Relaxed point defects in MgBeSe2 (I-42d)

Each is one defect in a periodic cell, named by the atoms that it adds and removes. Nearby atoms may have rearranged, and its site needn't be the most stable one. Unless it was free, the lattice is the bulk crystal's, which may come from another functional.

Bi in place of one Se atom (Be12BiMg12Se23, charge +3), loosely relaxed in r2SCAN:
48
Lattice="2.8222 -8.4665 -5.3575 2.8222 8.4665 -5.3575 8.4665 -2.8222 5.3575" pbc="T T T"
Mg 5.721 -2.756 -8.021
Mg 5.486 2.886 -7.928
Be 8.743 -0.334 -7.671
Se 4.247 -4.432 -6.643
Se 7.072 -1.117 -6.606
Se 4.225 1.202 -6.513
Be 5.997 -5.207 -5.665
Be 5.651 5.565 -5.405
Mg 2.868 -2.713 -5.268
Be 11.24 -0.018 -5.321
Mg 8.495 2.774 -5.298
Mg 8.516 -2.789 -5.226
Be 5.665 0.066 -5.217
Mg 2.859 2.869 -5.195
Bi 3.274 -7.596 -4.687
Se 12.609 -3.979 -3.96
Se 6.818 -4.23 -3.945
Se 4.561 -1.377 -3.933
Se 10.149 -1.353 -3.921
Se 6.861 1.435 -3.919
Se 4.567 4.294 -3.944
Be 5.74 2.877 -2.66
Mg 8.54 -5.597 -2.632
Be 5.652 -2.788 -2.602
Mg 2.854 0.028 -2.644
Mg 8.466 0.006 -2.567
Be 11.29 -2.679 -2.531
Se 1.561 -1.884 -1.55
Se 9.863 -9.634 -1.312
Se 7.098 -7.297 -1.341
Se 4.303 -4.045 -1.309
Se 9.904 -3.925 -1.282
Se 4.291 1.75 -1.338
Se 9.951 1.717 -1.279
Se 7.156 4.094 -1.308
Se 7.052 -1.65 -1.233
Mg 10.479 4.546 -1.2
Mg 5.728 0.135 0.023
Be 8.479 2.83 -0.012
Be 8.503 -2.771 0.052
Se 9.636 -7.09 1.206
Se 3.856 -1.219 1.223
Se 7.341 -4.216 1.428
Se 9.63 -1.389 1.413
Se 7.415 1.502 1.402
Mg 5.451 -2.755 2.397
Be 8.587 -5.822 2.557
Be 8.539 0.019 2.693

Bi in place of one Se atom (Be12BiMg12Se23, charge +2, atomic moments summing to 0.7 μB), loosely relaxed in r2SCAN:
48
Lattice="2.8222 -8.4665 -5.3575 2.8222 8.4665 -5.3575 8.4665 -2.8222 5.3575" pbc="T T T"
Mg 5.66 -2.86 -8.171
Be 8.601 -0.175 -7.602
Mg 5.065 3.633 -7.166
Se 4.405 1.055 -6.861
Se 4.229 -4.506 -6.771
Se 7.061 -1.367 -6.58
Be 5.934 -5.297 -5.754
Mg 2.848 -2.848 -5.365
Be 5.694 -0.094 -5.323
Be 11.375 -0.066 -5.299
Mg 8.541 -3.001 -5.246
Se 4.514 4.162 -4.194
Se 12.389 -4.344 -4.083
Se 6.821 1.367 -4.082
Se 6.723 -4.374 -3.965
Se 10.194 -1.484 -4.028
Se 4.478 -1.424 -4.03
Bi 3.874 -7.079 -3.29
Be 11.279 -2.94 -2.76
Mg 8.514 -0.025 -2.765
Be 5.685 2.772 -2.784
Mg 8.501 -5.758 -2.662
Be 5.657 -2.764 -2.698
Mg 2.799 -0.032 -2.709
Se 9.849 -9.607 -1.422
Se 9.891 -4.024 -1.366
Se 7.104 -1.651 -1.406
Se 9.903 1.631 -1.406
Se 4.245 1.656 -1.428
Se 7.049 3.936 -1.429
Se 1.386 -1.652 -1.347
Se 7.139 -7.333 -1.176
Se 4.356 -3.745 -1.168
Be 8.446 -2.87 -0.069
Be 8.438 2.745 -0.086
Mg 11.104 5.59 -0.105
Mg 5.641 -5.638 -0.011
Mg 11.154 -0.076 0.004
Mg 5.659 -0.017 -0.049
Be 2.831 -2.645 0.066
Se 7.285 -4.205 1.314
Se 9.598 -1.494 1.304
Se 7.313 1.364 1.28
Se 9.649 -7.038 1.364
Se 3.878 -1.219 1.395
Be 8.421 -5.606 2.61
Mg 5.581 -2.787 2.608
Be 8.453 -0.051 2.595

Bi in place of one Se atom (Be24BiMg24Se47, charge -1), relaxed in r2SCAN:
96
Lattice="-8.4665 -8.4665 -5.3575 8.4665 -8.4665 -5.3575 5.6443 -5.6443 10.715" pbc="T T T"
Bi 1.688 -15.517 -9.387
Mg -0.089 -14.051 -7.986
Se -4.219 -12.441 -6.711
Se 1.398 -12.372 -6.688
Se 1.438 -18.144 -6.618
Mg 2.793 -14.14 -5.456
Be 5.62 -11.312 -5.358
Be 0.01 -11.237 -5.357
Mg -2.823 -14.098 -5.344
Se 4.457 -12.739 -4.051
Se 4.514 -18.332 -4.02
Se 1.166 -15.522 -4.035
Se -1.121 -12.695 -4.033
Se -4.431 -9.953 -4.006
Se 6.755 -9.917 -4.018
Se 1.16 -9.842 -4.005
Se -1.156 -7.044 -4.022
Se 4.504 -7.048 -4.032
Mg 2.837 -16.926 -2.695
Be 0.027 -14.107 -2.698
Be 5.639 -14.106 -2.689
Mg -2.765 -11.307 -2.658
Mg 2.826 -11.296 -2.709
Mg 8.494 -11.248 -2.69
Be 5.65 -8.466 -2.682
Be 0.005 -8.445 -2.671
Mg -2.859 -5.652 -2.7
Mg 2.841 -5.633 -2.698
Be -5.563 -8.567 -2.591
Se 4.194 -20.881 -1.4
Se -1.389 -15.251 -1.354
Se 1.43 -12.957 -1.353
Se 7.068 -12.942 -1.377
Se 4.222 -9.618 -1.364
Se -1.428 -3.983 -1.363
Se 4.245 -15.274 -1.339
Se -1.368 -9.625 -1.319
Se -4.157 -7.359 -1.293
Se 1.422 -7.278 -1.35
Se 7.02 -7.33 -1.295
Be 2.82 -19.738 -0.024
Mg 5.666 -16.963 -0.014
Mg 0.009 -16.908 0.008
Be -2.795 -14.107 0.002
Be 2.835 -14.109 -0.009
Be 8.456 -14.102 -0.021
Mg 0.041 -11.293 0.013
Mg 5.669 -11.273 -0.047
Be -2.762 -8.458 0.033
Be 8.474 -8.479 0.004
Be 2.834 -8.446 -0.024
Mg 0.003 -5.611 -0.017
Be 2.834 -2.834 -0.003
Mg 11.309 -11.323 0.056
Se 3.935 -18.298 1.315
Se 7.304 -15.51 1.315
Se -1.649 -12.693 1.335
Se 4.023 -12.69 1.289
Se 9.599 -12.72 1.347
Se 1.709 -9.857 1.313
Se 7.313 -9.889 1.338
Se -1.632 -7.022 1.344
Se 3.976 -7.042 1.341
Se 1.674 -4.227 1.342
Se 1.645 -15.47 1.352
Be 2.89 -11.274 2.623
Mg 0.048 -8.425 2.639
Be 2.806 -16.899 2.657
Be 8.47 -16.906 2.663
Mg 5.64 -14.115 2.664
Mg 11.283 -14.119 2.66
Be -2.808 -11.274 2.665
Be 8.464 -11.29 2.679
Mg 5.669 -8.445 2.656
Be 2.835 -5.623 2.682
Mg -0.021 -14.072 2.758
Se 1.497 -12.382 3.948
Se -1.38 -10.071 3.926
Se 4.215 -15.75 4.016
Se 9.88 -15.769 4.018
Se 7.058 -12.456 4.008
Se 4.273 -10.114 3.989
Se 9.865 -10.11 4.005
Se 1.432 -6.772 4.013
Se 4.255 -4.485 4.033
Mg 14.023 -14.158 5.291
Be 5.649 -11.296 5.336
Be 0.087 -11.175 5.252
Mg 2.877 -8.429 5.329
Mg 2.791 -14.088 5.367
Mg 8.478 -14.103 5.355
Se 6.807 -9.895 6.666
Se 1.212 -9.789 6.673
Se 4.524 -7.045 6.699
Be 5.66 -8.498 8.018
Se 7.05 -7.368 9.351

Bi in place of one Se atom (Be24BiMg24Se47, charge +1), relaxed in r2SCAN:
96
Lattice="-8.4665 -8.4665 -5.3575 8.4665 -8.4665 -5.3575 5.6443 -5.6443 10.715" pbc="T T T"
Mg -0.121 -14.062 -7.809
Se -4.219 -12.406 -6.668
Se 1.449 -12.439 -6.692
Se 1.392 -18.158 -6.532
Be 0.01 -11.264 -5.352
Mg 2.806 -14.097 -5.285
Be 5.617 -11.33 -5.349
Mg 2.831 -8.471 -5.347
Bi -6.591 -7.332 -4.295
Se -4.742 -9.583 -4.114
Se 4.522 -18.338 -3.975
Se 1.128 -15.509 -3.979
Se -1.177 -12.66 -4.023
Se 4.49 -12.715 -3.985
Se 1.16 -9.876 -4.009
Se 6.747 -9.934 -3.993
Se -1.158 -7.045 -4.027
Se 4.493 -7.049 -4.005
Mg 2.822 -16.933 -2.666
Be -0.017 -14.08 -2.657
Be 5.661 -14.122 -2.66
Mg 2.829 -11.286 -2.662
Mg 8.476 -11.276 -2.67
Mg -2.842 -11.22 -2.691
Be 5.617 -8.479 -2.681
Be 0.007 -8.448 -2.692
Mg -2.825 -5.648 -2.686
Mg 2.826 -5.612 -2.681
Be -5.618 -8.5 -2.229
Se 4.2 -20.912 -1.374
Se -1.422 -9.593 -1.354
Se 1.411 -7.287 -1.359
Se -1.423 -3.985 -1.353
Se 4.252 -15.287 -1.336
Se -1.415 -15.239 -1.336
Se 1.416 -12.956 -1.337
Se 7.078 -12.956 -1.348
Se 4.227 -9.609 -1.335
Se 7.031 -7.371 -1.284
Se -4.171 -7.279 -1.197
Be 2.725 -2.817 -0.077
Mg 0.001 -16.921 -0.013
Mg 5.667 -16.95 0.003
Be -2.815 -14.077 -0.02
Be 2.845 -14.119 -0.019
Be 8.47 -14.111 -0.009
Mg 0.005 -11.276 -0.023
Mg 5.679 -11.272 -0.033
Be 2.815 -8.438 -0.021
Mg 0.001 -5.633 -0.009
Mg 5.627 -5.644 0.026
Mg 11.325 -11.34 0.115
Be -2.761 -8.466 0.083
Be 8.444 -8.483 0.1
Se 1.693 -15.53 1.325
Se 7.327 -15.535 1.327
Se -1.664 -12.681 1.321
Se 4.036 -12.706 1.27
Se 1.682 -9.854 1.292
Se 3.961 -7.036 1.341
Se 1.664 -4.194 1.321
Se 4.004 -18.375 1.352
Se 9.597 -12.721 1.363
Se 7.297 -9.889 1.39
Se -1.617 -7.05 1.377
Be 8.496 -16.925 2.645
Mg 0.008 -14.098 2.633
Be 2.922 -11.252 2.554
Be 2.835 -16.922 2.679
Mg 5.663 -14.113 2.653
Mg 11.253 -14.135 2.659
Be -2.8 -11.304 2.685
Be 8.465 -11.3 2.709
Mg 0.044 -8.467 2.692
Mg 5.645 -8.435 2.679
Be 2.819 -5.615 2.663
Se 1.535 -12.404 3.832
Se 4.237 -15.767 4.022
Se 9.875 -15.798 4.027
Se 7.06 -12.47 4.019
Se -1.379 -10.153 4.028
Se 4.263 -10.128 3.979
Se 9.884 -10.138 4.031
Se 1.432 -6.77 4.01
Se 4.231 -4.432 3.982
Be 0.263 -11.195 5.171
Mg 2.853 -14.024 5.282
Be 5.65 -11.302 5.32
Mg 2.876 -8.436 5.305
Be 11.285 -11.306 5.362
Se 6.796 -9.903 6.642
Se 1.232 -9.836 6.661
Se 4.493 -7.026 6.671
Be 5.617 -8.526 7.948
Se 7.043 -7.388 9.222
Mg 5.442 -5.874 10.494

Bi in place of one Se atom (Be24BiMg24Se47, atomic moments summing to 0.7 μB), relaxed in r2SCAN:
96
Lattice="-8.4665 -8.4665 -5.3575 8.4665 -8.4665 -5.3575 5.6443 -5.6443 10.715" pbc="T T T"
Mg -0.236 -14.081 -8.017
Se 1.386 -12.485 -6.762
Se -4.244 -12.43 -6.706
Se 1.435 -18.156 -6.601
Mg 2.791 -14.139 -5.387
Be -0.006 -11.3 -5.382
Mg 2.811 -8.469 -5.355
Be -5.636 -11.283 -5.334
Be 5.604 -11.316 -5.346
Mg -2.826 -8.468 -5.35
Se 4.51 -18.33 -4.003
Se 1.15 -15.533 -4.008
Se -1.139 -12.715 -4.03
Se 4.45 -12.727 -4.031
Se -4.422 -9.939 -3.988
Se 1.142 -9.89 -4.037
Se 6.728 -9.928 -3.972
Bi -6.67 -7.06 -4.01
Se -1.156 -7.052 -4.015
Se 4.486 -7.051 -4.03
Mg 2.827 -16.933 -2.671
Be 0.008 -14.114 -2.677
Be 5.639 -14.101 -2.68
Mg 2.807 -11.296 -2.693
Mg 8.49 -11.274 -2.667
Be 0.004 -8.466 -2.681
Be 5.602 -8.473 -2.662
Mg -2.828 -5.641 -2.683
Mg 2.826 -5.636 -2.688
Mg -2.764 -11.316 -2.64
Be -5.513 -8.609 -2.499
Se 4.169 -20.872 -1.404
Se 7.057 -12.947 -1.354
Se 1.413 -7.299 -1.351
Se -1.414 -15.254 -1.344
Se 4.234 -15.26 -1.341
Se 1.411 -12.957 -1.342
Se -1.372 -9.62 -1.317
Se 4.197 -9.624 -1.342
Se -4.159 -7.332 -1.269
Se 6.995 -7.345 -1.28
Se -1.422 -3.965 -1.334
Mg -0.013 -16.913 0.005
Mg 5.656 -16.937 -0.026
Be -2.809 -14.1 0.008
Be 2.823 -14.106 -0.006
Be 8.45 -14.101 -0.005
Mg 0.028 -11.286 0.018
Mg 5.648 -11.278 -0.032
Be 8.473 -8.487 0.029
Be 2.816 -8.45 -0.003
Mg 0.007 -5.621 -0.014
Mg 5.613 -5.631 0.024
Mg 11.313 -11.334 0.078
Be -2.763 -8.457 0.05
Se 3.9 -18.284 1.279
Se 1.635 -15.483 1.344
Se 7.299 -15.521 1.326
Se -1.66 -12.689 1.341
Se 4.005 -12.699 1.306
Se 1.695 -9.864 1.331
Se 7.293 -9.886 1.339
Se 1.674 -4.222 1.339
Se 9.587 -12.715 1.359
Se -1.638 -7.021 1.352
Se 3.963 -7.043 1.354
Be 8.462 -16.928 2.646
Be 2.886 -11.275 2.634
Mg 0.045 -8.42 2.648
Be 2.784 -16.894 2.666
Mg -0.015 -14.079 2.713
Mg 5.642 -14.108 2.675
Mg 11.247 -14.137 2.667
Be -2.807 -11.269 2.666
Be 8.434 -11.292 2.683
Mg 5.651 -8.451 2.666
Be 2.82 -5.623 2.69
Se -1.381 -10.072 3.942
Se 4.226 -15.777 4.004
Se 9.848 -15.793 4.026
Se 1.49 -12.414 3.953
Se 7.042 -12.442 4.034
Se 4.262 -10.117 4.013
Se 9.834 -10.118 4.001
Se 1.423 -6.77 4.028
Se 4.243 -4.491 4.035
Be 0.132 -11.142 5.21
Mg 13.88 -14.122 5.334
Be 11.243 -11.273 5.321
Mg 2.879 -8.421 5.333
Be 5.645 -11.275 5.371
Se 6.797 -9.856 6.717
Se 1.215 -9.81 6.671
Se 4.512 -7.03 6.716
Be 5.65 -8.445 8.064
Se 7.038 -7.266 9.437
